Relaxed surfaces of Pd4SiZn (Pmc21)

Miller indices refer to the conventional cell with roughly a = 4.0 Å, b = 7.8 Å, c = 5.5 Å. A slab's termination, or an adsorbate's site, needn't be the most stable one. Unless it was free, the lattice is the bulk crystal's, which may come from another functional.

A (102) slab (32 Pd, 8 Si and 8 Zn atoms), relaxed in RPBE with the first 24 atoms held:
48
Lattice="7.8125 0 0 0 9.9073 0 0 0 22.1434" pbc="T T F"
Si 6.638 0.677 9.537
Pd 0.453 3.202 9.468
Si 1.175 5.631 9.537
Pd 7.359 8.156 9.468
Pd 1.29 0.482 9.815
Pd 6.522 5.436 9.815
Pd 5.457 2.759 10.101
Pd 2.355 7.712 10.101
Pd 4.283 0.171 10.26
Zn 2.875 2.586 10.348
Pd 3.53 5.124 10.26
Zn 4.938 7.539 10.348
Pd 7.359 1.572 11.795
Pd 0.453 6.526 11.795
Si 6.638 4 11.865
Si 1.175 8.954 11.865
Pd 1.29 3.805 12.143
Pd 6.522 8.759 12.143
Pd 2.355 1.128 12.429
Pd 5.457 6.082 12.429
Pd 4.283 3.494 12.588
Pd 3.53 8.447 12.588
Zn 4.938 0.955 12.676
Zn 2.875 5.909 12.676
Pd 7.289 4.837 7.224
Pd 0.524 9.791 7.224
Pd 6.553 2.039 7.531
Si 1.226 2.154 7.461
Pd 1.26 6.993 7.531
Si 6.587 7.107 7.461
Pd 2.283 4.347 7.704
Pd 5.529 9.301 7.704
Pd 3.543 1.723 7.934
Zn 4.854 4.103 7.911
Pd 4.27 6.676 7.934
Zn 2.959 9.056 7.911
Pd 0.436 0.002 14.142
Pd 7.377 4.955 14.142
Si 1.124 2.416 14.168
Si 6.688 7.37 14.168
Pd 6.502 2.28 14.371
Pd 1.311 7.234 14.371
Pd 2.334 4.455 14.734
Pd 5.478 9.408 14.734
Pd 3.502 1.865 14.848
Pd 4.31 6.818 14.848
Zn 4.941 4.286 15.023
Zn 2.872 9.239 15.023

A (102) slab (32 Pd, 8 Si and 8 Zn atoms), relaxed in RPBE with the first 24 atoms held:
48
Lattice="7.8125 0 0 0 9.9073 0 0 0 22.1434" pbc="T T F"
Zn 4.941 4.286 5.87
Zn 2.872 9.239 5.87
Pd 3.502 1.865 6.045
Pd 4.31 6.818 6.045
Pd 2.334 4.455 6.159
Pd 5.478 9.408 6.159
Pd 6.502 2.28 6.522
Pd 1.311 7.234 6.522
Si 1.124 2.416 6.726
Si 6.688 7.37 6.726
Pd 0.436 0.002 6.752
Pd 7.377 4.955 6.752
Zn 4.938 0.955 8.218
Zn 2.875 5.909 8.218
Pd 4.283 3.494 8.306
Pd 3.53 8.447 8.306
Pd 2.355 1.128 8.465
Pd 5.457 6.082 8.465
Pd 1.29 3.805 8.75
Pd 6.522 8.759 8.75
Si 6.638 4 9.029
Si 1.175 8.954 9.029
Pd 7.359 1.572 9.098
Pd 0.453 6.526 9.098
Pd 4.282 0.162 10.648
Zn 2.87 2.589 10.565
Pd 3.531 5.115 10.648
Zn 4.942 7.542 10.565
Pd 5.43 2.79 10.789
Pd 2.383 7.744 10.789
Pd 1.321 0.517 11.095
Pd 6.492 5.471 11.095
Si 6.595 0.661 11.306
Pd 0.412 3.268 11.329
Si 1.217 5.614 11.306
Pd 7.401 8.222 11.329
Pd 3.556 1.706 12.965
Zn 4.845 4.086 13.013
Pd 4.257 6.66 12.965
Zn 2.967 9.04 13.013
Pd 2.267 4.316 13.16
Pd 5.546 9.27 13.16
Pd 6.565 2.02 13.306
Si 1.216 2.131 13.328
Pd 1.247 6.974 13.306
Si 6.596 7.085 13.328
Pd 7.289 4.816 13.651
Pd 0.524 9.769 13.651

A (102) slab with CO added as an adsorbate (1 C, 1 O, 32 Pd, 8 Si and 8 Zn atoms), relaxed in RPBE with the first 24 atoms held:
50
Lattice="7.8125 0 0 0 9.9073 0 0 0 22.1434" pbc="T T F"
Pd 7.289 4.837 5.974
Pd 0.524 9.791 5.974
Si 1.226 2.154 6.211
Si 6.587 7.107 6.211
Pd 6.553 2.039 6.281
Pd 1.26 6.993 6.281
Pd 2.283 4.347 6.454
Pd 5.529 9.301 6.454
Pd 3.543 1.723 6.684
Zn 4.854 4.103 6.661
Pd 4.27 6.676 6.684
Zn 2.959 9.056 6.661
Pd 0.453 3.202 8.218
Pd 7.359 8.156 8.218
Si 6.638 0.677 8.287
Si 1.175 5.631 8.287
Pd 1.29 0.482 8.565
Pd 6.522 5.436 8.565
Pd 5.457 2.759 8.851
Pd 2.355 7.712 8.851
Pd 4.283 0.171 9.01
Pd 3.53 5.124 9.01
Zn 2.875 2.586 9.098
Zn 4.938 7.539 9.098
Pd 0.44 6.525 10.518
Pd 7.377 1.586 10.56
Si 6.64 3.991 10.627
Si 1.202 8.949 10.667
Pd 1.298 3.841 10.824
Pd 6.54 8.775 10.878
Pd 2.376 1.147 11.194
Pd 5.472 6.069 11.158
Pd 4.289 3.496 11.334
Pd 3.549 8.45 11.343
Zn 4.968 0.95 11.395
Zn 2.882 5.902 11.413
Si 1.097 2.425 12.868
Pd 7.386 4.871 12.857
Si 6.716 7.348 12.889
Pd 0.477 9.864 12.88
Pd 1.319 7.157 13.121
Pd 6.484 2.182 13.288
Pd 2.378 4.377 13.44
Pd 5.484 9.43 13.542
Pd 4.338 6.818 13.571
Pd 3.661 1.781 13.666
Zn 4.971 4.309 13.748
Zn 2.856 9.163 13.77
C 5.354 1.209 14.859
O 5.504 1.243 16.031

A (102) slab with CO added as an adsorbate (1 C, 1 O, 32 Pd, 8 Si and 8 Zn atoms), relaxed in RPBE with the first 24 atoms held:
50
Lattice="7.8125 0 0 0 9.9073 0 0 0 22.1434" pbc="T T F"
Pd 7.289 4.837 5.974
Pd 0.524 9.791 5.974
Si 1.226 2.154 6.211
Si 6.587 7.107 6.211
Pd 6.553 2.039 6.281
Pd 1.26 6.993 6.281
Pd 2.283 4.347 6.454
Pd 5.529 9.301 6.454
Pd 3.543 1.723 6.684
Zn 4.854 4.103 6.661
Pd 4.27 6.676 6.684
Zn 2.959 9.056 6.661
Pd 0.453 3.202 8.218
Pd 7.359 8.156 8.218
Si 6.638 0.677 8.287
Si 1.175 5.631 8.287
Pd 1.29 0.482 8.565
Pd 6.522 5.436 8.565
Pd 5.457 2.759 8.851
Pd 2.355 7.712 8.851
Pd 4.283 0.171 9.01
Pd 3.53 5.124 9.01
Zn 2.875 2.586 9.098
Zn 4.938 7.539 9.098
Pd 7.396 1.561 10.492
Pd 0.414 6.534 10.483
Si 6.582 3.947 10.721
Si 1.224 8.946 10.711
Pd 1.247 3.862 10.834
Pd 6.56 8.788 10.867
Pd 2.382 1.175 11.224
Pd 5.45 6.068 11.164
Pd 3.58 8.492 11.33
Zn 4.964 0.974 11.404
Pd 4.208 3.5 11.353
Zn 2.851 5.951 11.382
Pd 0.415 0.101 12.898
Si 1.112 2.503 12.879
Pd 7.407 5.05 12.898
Si 6.64 7.411 12.909
Pd 6.501 2.392 13.028
Pd 1.294 7.342 13.014
Pd 2.338 4.507 13.445
Pd 5.496 9.449 13.488
Pd 4.26 6.884 13.569
Pd 3.565 1.905 13.745
Zn 4.959 4.406 13.714
Zn 2.855 9.29 13.73
C 3.926 1.742 15.629
O 4.097 1.679 16.769

A (102) slab (32 Pd, 8 Si and 8 Zn atoms), relaxed in RPBE with the first 24 atoms held:
48
Lattice="7.8125 0 0 0 9.9073 0 0 0 22.1434" pbc="T T F"
Pd 7.289 4.837 5.974
Pd 0.524 9.791 5.974
Si 1.226 2.154 6.211
Si 6.587 7.107 6.211
Pd 6.553 2.039 6.281
Pd 1.26 6.993 6.281
Pd 2.283 4.347 6.454
Pd 5.529 9.301 6.454
Pd 3.543 1.723 6.684
Zn 4.854 4.103 6.661
Pd 4.27 6.676 6.684
Zn 2.959 9.056 6.661
Pd 0.453 3.202 8.218
Pd 7.359 8.156 8.218
Si 6.638 0.677 8.287
Si 1.175 5.631 8.287
Pd 1.29 0.482 8.565
Pd 6.522 5.436 8.565
Pd 5.457 2.759 8.851
Pd 2.355 7.712 8.851
Pd 4.283 0.171 9.01
Pd 3.53 5.124 9.01
Zn 2.875 2.586 9.098
Zn 4.938 7.539 9.098
Pd 7.39 1.552 10.482
Pd 0.421 6.506 10.482
Si 6.582 3.95 10.731
Si 1.232 8.902 10.734
Pd 1.233 3.833 10.875
Pd 6.58 8.787 10.876
Pd 2.354 1.127 11.17
Pd 5.457 6.081 11.169
Pd 4.213 3.529 11.341
Pd 3.601 8.48 11.341
Zn 4.956 0.989 11.388
Zn 2.855 5.943 11.389
Pd 0.411 0.132 12.932
Si 1.18 2.475 12.923
Pd 7.4 5.083 12.929
Si 6.628 7.425 12.924
Pd 6.511 2.424 12.996
Pd 1.298 7.379 12.997
Pd 2.332 4.536 13.476
Pd 5.478 9.488 13.475
Pd 3.538 1.937 13.591
Pd 4.274 6.889 13.591
Zn 4.934 4.374 13.759
Zn 2.876 9.329 13.757

A (102) slab with CO2H added as an adsorbate (1 C, 1 H, 2 O, 32 Pd, 8 Si and 8 Zn atoms), relaxed in RPBE with the first 24 atoms held:
52
Lattice="7.8125 0 0 0 9.9073 0 0 0 22.1434" pbc="T T F"
Pd 7.289 4.837 5.974
Pd 0.524 9.791 5.974
Si 1.226 2.154 6.211
Si 6.587 7.107 6.211
Pd 6.553 2.039 6.281
Pd 1.26 6.993 6.281
Pd 2.283 4.347 6.454
Pd 5.529 9.301 6.454
Pd 3.543 1.723 6.684
Zn 4.854 4.103 6.661
Pd 4.27 6.676 6.684
Zn 2.959 9.056 6.661
Pd 0.453 3.202 8.218
Pd 7.359 8.156 8.218
Si 6.638 0.677 8.287
Si 1.175 5.631 8.287
Pd 1.29 0.482 8.565
Pd 6.522 5.436 8.565
Pd 5.457 2.759 8.851
Pd 2.355 7.712 8.851
Pd 4.283 0.171 9.01
Pd 3.53 5.124 9.01
Zn 2.875 2.586 9.098
Zn 4.938 7.539 9.098
Pd 7.394 1.527 10.469
Pd 0.422 6.51 10.469
Si 6.576 3.934 10.737
Si 1.221 8.927 10.733
Pd 1.225 3.835 10.882
Pd 6.553 8.768 10.924
Pd 2.378 1.144 11.191
Pd 5.458 6.064 11.168
Pd 4.198 3.514 11.35
Pd 3.614 8.488 11.31
Zn 4.97 0.985 11.4
Zn 2.855 5.952 11.389
Pd 0.424 0.153 12.933
Si 1.246 2.479 12.935
Pd 6.568 2.475 12.948
Pd 7.419 5.118 12.935
Pd 1.285 7.397 12.973
Si 6.621 7.426 12.957
Pd 2.341 4.559 13.479
Pd 4.284 6.926 13.579
Pd 5.512 9.546 13.583
Pd 3.544 1.927 13.659
Zn 4.951 4.417 13.719
Zn 2.865 9.313 13.693
C 5.359 0.407 15.481
O 4.557 1.303 15.774
H 6.737 9.163 16.083
O 6.162 9.847 16.475

A (102) slab with CO2H added as an adsorbate (1 C, 1 H, 2 O, 32 Pd, 8 Si and 8 Zn atoms), relaxed in RPBE with the first 24 atoms held:
52
Lattice="7.8125 0 0 0 9.9073 0 0 0 22.1434" pbc="T T F"
Zn 4.941 4.286 5.87
Zn 2.872 9.239 5.87
Pd 3.502 1.865 6.045
Pd 4.31 6.818 6.045
Pd 2.334 4.455 6.159
Pd 5.478 9.408 6.159
Pd 6.502 2.28 6.522
Pd 1.311 7.234 6.522
Si 1.124 2.416 6.726
Si 6.688 7.37 6.726
Pd 0.436 0.002 6.752
Pd 7.377 4.955 6.752
Zn 4.938 0.955 8.218
Zn 2.875 5.909 8.218
Pd 4.283 3.494 8.306
Pd 3.53 8.447 8.306
Pd 2.355 1.128 8.465
Pd 5.457 6.082 8.465
Pd 1.29 3.805 8.75
Pd 6.522 8.759 8.75
Si 6.638 4 9.029
Si 1.175 8.954 9.029
Pd 7.359 1.572 9.098
Pd 0.453 6.526 9.098
Zn 2.875 2.586 10.574
Pd 3.573 5.115 10.619
Zn 4.945 7.54 10.564
Pd 4.315 0.173 10.672
Pd 5.44 2.799 10.78
Pd 2.385 7.712 10.788
Pd 1.353 0.471 11.021
Pd 6.522 5.473 11.173
Si 6.644 0.684 11.349
Si 1.22 5.565 11.253
Pd 7.387 8.234 11.314
Pd 0.429 3.186 11.393
Pd 3.362 1.733 13.008
Zn 4.825 4.091 12.987
Pd 4.211 6.669 12.955
Zn 2.951 9.048 12.998
Pd 2.285 4.39 13.099
Pd 5.537 9.255 13.171
Pd 6.451 2.026 13.317
Pd 1.176 6.986 13.263
Si 6.546 7.067 13.306
Pd 0.531 9.892 13.566
Si 1.095 2.318 13.733
Pd 7.27 4.759 13.762
O 0.861 2.892 15.516
C 0.112 3.95 15.525
H 7.133 5.172 16.702
O 7.694 4.378 16.774

A (102) slab with CO2H added as an adsorbate (1 C, 1 H, 2 O, 32 Pd, 8 Si and 8 Zn atoms), relaxed in RPBE with the first 24 atoms held:
52
Lattice="7.8125 0 0 0 9.9073 0 0 0 22.1434" pbc="T T F"
Pd 7.289 4.837 5.974
Pd 0.524 9.791 5.974
Si 1.226 2.154 6.211
Si 6.587 7.107 6.211
Pd 6.553 2.039 6.281
Pd 1.26 6.993 6.281
Pd 2.283 4.347 6.454
Pd 5.529 9.301 6.454
Pd 3.543 1.723 6.684
Zn 4.854 4.103 6.661
Pd 4.27 6.676 6.684
Zn 2.959 9.056 6.661
Pd 0.453 3.202 8.218
Pd 7.359 8.156 8.218
Si 6.638 0.677 8.287
Si 1.175 5.631 8.287
Pd 1.29 0.482 8.565
Pd 6.522 5.436 8.565
Pd 5.457 2.759 8.851
Pd 2.355 7.712 8.851
Pd 4.283 0.171 9.01
Pd 3.53 5.124 9.01
Zn 2.875 2.586 9.098
Zn 4.938 7.539 9.098
Pd 7.39 1.564 10.481
Pd 0.423 6.479 10.473
Si 6.591 3.971 10.714
Si 1.234 8.882 10.746
Pd 1.256 3.815 10.883
Pd 6.58 8.791 10.857
Pd 2.356 1.112 11.153
Pd 5.438 6.107 11.173
Pd 4.243 3.532 11.345
Zn 4.956 0.978 11.386
Zn 2.86 5.926 11.411
Pd 3.577 8.481 11.393
Pd 0.433 0.109 12.92
Si 1.173 2.444 12.923
Pd 7.373 5.034 12.905
Si 6.632 7.395 12.893
Pd 6.509 2.376 13.015
Pd 1.263 7.344 12.983
Pd 5.482 9.435 13.445
Pd 2.307 4.495 13.497
Pd 3.524 1.886 13.56
Pd 4.268 6.794 13.683
Zn 4.925 4.303 13.803
Zn 2.832 9.301 13.93
C 3.583 7.212 15.576
O 2.997 8.295 15.848
O 3.825 6.361 16.603
H 3.478 6.79 17.419
